Relaxed structures from a DFT study of CHF3 adsorbed on bare Ge(100), with buckled dimers (p(2×2))

They can include metastable forms and reference structures, such as a clean host or a free molecule. Learned potentials proposed many of the starting structures, and made any amorphous part.

A slab (CF3Ge56H17), relaxed in r2SCAN+rVV10 with the first 32 atoms held:
77
Lattice="11.3135 0 0 0 11.3135 0 0 0 27" pbc="T T F"
H 3.683 0.842 5.007
H 9.322 0.855 5
H 4.815 1.974 5.007
H 10.459 1.992 5
H 0.855 3.665 5
H 6.498 3.683 5.007
H 1.992 4.802 5
H 7.63 4.815 5.007
H 3.665 6.511 5
H 9.34 6.498 5.007
H 4.802 7.649 5
H 10.472 7.63 5.007
H 0.842 9.34 5.007
H 6.511 9.322 5
H 1.974 10.472 5.007
H 7.649 10.459 5
Ge 2.828 0 5.938
Ge 8.485 0 5.938
Ge 0 2.828 5.938
Ge 5.657 2.828 5.938
Ge 2.828 5.657 5.938
Ge 8.485 5.657 5.938
Ge 0 8.485 5.938
Ge 5.657 8.485 5.938
Ge 1.414 1.414 7.353
Ge 7.071 1.414 7.353
Ge 4.243 4.243 7.353
Ge 9.899 4.243 7.353
Ge 1.414 7.071 7.353
Ge 7.071 7.071 7.353
Ge 4.243 9.899 7.353
Ge 9.899 9.899 7.353
Ge 11.306 0.007 8.76
Ge 8.532 2.782 8.76
Ge 2.782 2.875 8.759
Ge 0.007 5.649 8.761
Ge 5.651 5.665 8.761
Ge 2.876 8.438 8.76
Ge 8.438 8.531 8.759
Ge 5.663 11.307 8.762
Ge 4.216 1.44 10.08
Ge 7.096 4.219 10.079
Ge 9.873 7.095 10.079
Ge 1.439 9.876 10.077
Ge 9.922 1.39 10.263
Ge 1.392 4.265 10.263
Ge 4.268 7.048 10.265
Ge 7.046 9.921 10.264
Ge 5.66 2.828 11.464
Ge 8.484 5.657 11.468
Ge 0.001 8.485 11.462
Ge 2.829 11.31 11.466
Ge 8.482 0 11.719
Ge 0.002 2.826 11.721
Ge 2.832 5.654 11.721
Ge 5.657 8.486 11.726
Ge 1.572 1.448 13.06
Ge 7.095 1.563 13.052
Ge 4.215 4.087 13.06
Ge 9.743 4.202 13.058
Ge 7.222 7.101 13.063
Ge 1.449 7.224 13.053
Ge 9.874 9.753 13.052
Ge 4.085 9.867 13.057
Ge 4.962 0.687 13.849
Ge 6.353 4.96 13.845
Ge 10.631 6.336 13.831
Ge 0.7 10.622 13.836
Ge 8.951 8.03 14.646
Ge 3.271 2.388 14.681
Ge 8.039 3.26 14.672
Ge 2.384 8.928 14.672
F 5.695 8.741 15.999
F 6.463 10.764 16.206
C 6.332 9.575 16.831
H 7.314 9.18 17.094
F 5.57 9.758 17.91

A slab (CF3Ge56H17), relaxed in r2SCAN+rVV10 with the first 32 atoms held:
77
Lattice="11.3135 0 0 0 11.3135 0 0 0 27" pbc="T T F"
H 3.683 0.842 5.007
H 9.322 0.855 5
H 4.815 1.974 5.007
H 10.459 1.992 5
H 0.855 3.665 5
H 6.498 3.683 5.007
H 1.992 4.802 5
H 7.63 4.815 5.007
H 3.665 6.511 5
H 9.34 6.498 5.007
H 4.802 7.649 5
H 10.472 7.63 5.007
H 0.842 9.34 5.007
H 6.511 9.322 5
H 1.974 10.472 5.007
H 7.649 10.459 5
Ge 2.828 0 5.938
Ge 8.485 0 5.938
Ge 0 2.828 5.938
Ge 5.657 2.828 5.938
Ge 2.828 5.657 5.938
Ge 8.485 5.657 5.938
Ge 0 8.485 5.938
Ge 5.657 8.485 5.938
Ge 1.414 1.414 7.353
Ge 7.071 1.414 7.353
Ge 4.243 4.243 7.353
Ge 9.899 4.243 7.353
Ge 1.414 7.071 7.353
Ge 7.071 7.071 7.353
Ge 4.243 9.899 7.353
Ge 9.899 9.899 7.353
Ge 11.307 0.007 8.76
Ge 8.533 2.781 8.759
Ge 2.782 2.874 8.759
Ge 0.007 5.649 8.762
Ge 5.649 5.664 8.759
Ge 2.875 8.438 8.759
Ge 8.439 8.532 8.759
Ge 5.664 11.306 8.761
Ge 4.215 1.436 10.081
Ge 7.094 4.217 10.075
Ge 9.871 7.094 10.08
Ge 1.437 9.873 10.079
Ge 9.926 1.393 10.264
Ge 1.392 4.264 10.264
Ge 4.266 7.048 10.262
Ge 7.05 9.923 10.263
Ge 5.66 2.823 11.463
Ge 8.482 5.65 11.463
Ge 0.001 8.482 11.465
Ge 2.825 11.311 11.47
Ge 8.492 0 11.718
Ge 0.002 2.83 11.726
Ge 2.829 5.656 11.72
Ge 5.659 8.483 11.718
Ge 1.568 1.446 13.066
Ge 7.117 1.572 13.056
Ge 4.223 4.093 13.052
Ge 9.744 4.217 13.054
Ge 7.229 7.106 13.057
Ge 1.446 7.226 13.055
Ge 9.873 9.748 13.057
Ge 4.091 9.862 13.056
Ge 4.985 0.681 13.829
Ge 6.362 4.966 13.838
Ge 10.616 6.357 13.848
Ge 0.698 10.619 13.848
Ge 3.302 2.366 14.651
Ge 8.052 3.276 14.676
Ge 8.925 8.053 14.677
Ge 2.389 8.923 14.675
H 1.793 4.677 15.971
F 0.213 3.446 16.063
C 0.88 4.501 16.544
F 0.06 5.577 16.463
F 1.148 4.289 17.829

A slab (CF3Ge56H17), relaxed in r2SCAN+rVV10 with the first 32 atoms held:
77
Lattice="11.3135 0 0 0 11.3135 0 0 0 27" pbc="T T F"
H 3.683 0.842 5.007
H 9.322 0.855 5
H 4.815 1.974 5.007
H 10.459 1.992 5
H 0.855 3.665 5
H 6.498 3.683 5.007
H 1.992 4.802 5
H 7.63 4.815 5.007
H 3.665 6.511 5
H 9.34 6.498 5.007
H 4.802 7.649 5
H 10.472 7.63 5.007
H 0.842 9.34 5.007
H 6.511 9.322 5
H 1.974 10.472 5.007
H 7.649 10.459 5
Ge 2.828 0 5.938
Ge 8.485 0 5.938
Ge 0 2.828 5.938
Ge 5.657 2.828 5.938
Ge 2.828 5.657 5.938
Ge 8.485 5.657 5.938
Ge 0 8.485 5.938
Ge 5.657 8.485 5.938
Ge 1.414 1.414 7.353
Ge 7.071 1.414 7.353
Ge 4.243 4.243 7.353
Ge 9.899 4.243 7.353
Ge 1.414 7.071 7.353
Ge 7.071 7.071 7.353
Ge 4.243 9.899 7.353
Ge 9.899 9.899 7.353
Ge 11.306 0.007 8.761
Ge 8.532 2.781 8.758
Ge 2.782 2.876 8.76
Ge 0.008 5.65 8.76
Ge 5.65 5.663 8.761
Ge 2.875 8.438 8.759
Ge 8.438 8.532 8.76
Ge 5.663 11.306 8.76
Ge 4.217 1.437 10.077
Ge 7.095 4.215 10.079
Ge 9.875 7.095 10.078
Ge 1.437 9.872 10.079
Ge 9.923 1.392 10.263
Ge 1.392 4.269 10.264
Ge 4.265 7.047 10.264
Ge 7.047 9.923 10.263
Ge 2.826 -0.001 11.463
Ge 5.652 2.827 11.465
Ge 8.484 5.658 11.462
Ge 0 8.483 11.468
Ge 8.483 0.003 11.72
Ge 11.312 2.833 11.72
Ge 2.83 5.658 11.726
Ge 5.657 8.483 11.72
Ge 1.568 1.453 13.053
Ge 7.108 1.574 13.06
Ge 4.213 4.086 13.056
Ge 9.747 4.219 13.057
Ge 7.223 7.096 13.051
Ge 1.448 7.226 13.064
Ge 9.861 9.745 13.057
Ge 4.098 9.877 13.053
Ge 4.969 0.702 13.836
Ge 6.348 4.962 13.845
Ge 10.621 6.357 13.844
Ge 0.681 10.634 13.831
Ge 2.376 8.955 14.649
Ge 3.274 2.386 14.671
Ge 8.05 3.274 14.679
Ge 8.919 8.041 14.67
F 2.975 5.704 15.958
F 4.969 6.564 16.069
C 3.856 6.293 16.779
H 3.441 7.213 17.191
F 4.179 5.425 17.739

A slab (CF3Ge56H17), relaxed in r2SCAN+rVV10 with the first 32 atoms held:
77
Lattice="11.3135 0 0 0 11.3135 0 0 0 27" pbc="T T F"
H 3.683 0.842 5.007
H 9.322 0.855 5
H 4.815 1.974 5.007
H 10.459 1.992 5
H 0.855 3.665 5
H 6.498 3.683 5.007
H 1.992 4.802 5
H 7.63 4.815 5.007
H 3.665 6.511 5
H 9.34 6.498 5.007
H 4.802 7.649 5
H 10.472 7.63 5.007
H 0.842 9.34 5.007
H 6.511 9.322 5
H 1.974 10.472 5.007
H 7.649 10.459 5
Ge 2.828 0 5.938
Ge 8.485 0 5.938
Ge 0 2.828 5.938
Ge 5.657 2.828 5.938
Ge 2.828 5.657 5.938
Ge 8.485 5.657 5.938
Ge 0 8.485 5.938
Ge 5.657 8.485 5.938
Ge 1.414 1.414 7.353
Ge 7.071 1.414 7.353
Ge 4.243 4.243 7.353
Ge 9.899 4.243 7.353
Ge 1.414 7.071 7.353
Ge 7.071 7.071 7.353
Ge 4.243 9.899 7.353
Ge 9.899 9.899 7.353
Ge 11.305 0.006 8.76
Ge 8.531 2.781 8.759
Ge 2.782 2.876 8.759
Ge 0.009 5.649 8.759
Ge 5.65 5.663 8.761
Ge 2.875 8.438 8.759
Ge 8.438 8.533 8.76
Ge 5.663 11.308 8.762
Ge 4.217 1.441 10.081
Ge 7.096 4.215 10.079
Ge 9.877 7.096 10.075
Ge 1.437 9.874 10.077
Ge 9.921 1.39 10.263
Ge 1.391 4.266 10.263
Ge 4.268 7.049 10.263
Ge 7.046 9.923 10.264
Ge 5.656 2.829 11.472
Ge 8.488 5.658 11.457
Ge 0 8.485 11.467
Ge 2.826 11.311 11.463
Ge 8.481 0.002 11.723
Ge -0.001 2.827 11.719
Ge 2.83 5.657 11.72
Ge 5.655 8.488 11.723
Ge 7.224 7.094 13.044
Ge 1.565 1.444 13.055
Ge 7.102 1.568 13.067
Ge 4.207 4.091 13.063
Ge 9.745 4.211 13.052
Ge 1.455 7.228 13.058
Ge 9.868 9.75 13.058
Ge 4.087 9.873 13.055
Ge 4.96 0.696 13.845
Ge 6.347 4.963 13.843
Ge 10.634 6.343 13.829
Ge 0.695 10.619 13.84
Ge 8.941 8.025 14.645
Ge 3.265 2.386 14.673
Ge 8.046 3.275 14.675
Ge 2.39 8.933 14.673
F 5.818 9.19 15.918
F 5.365 7.083 16.206
C 5.874 8.177 16.799
H 6.905 8 17.107
F 5.098 8.486 17.84
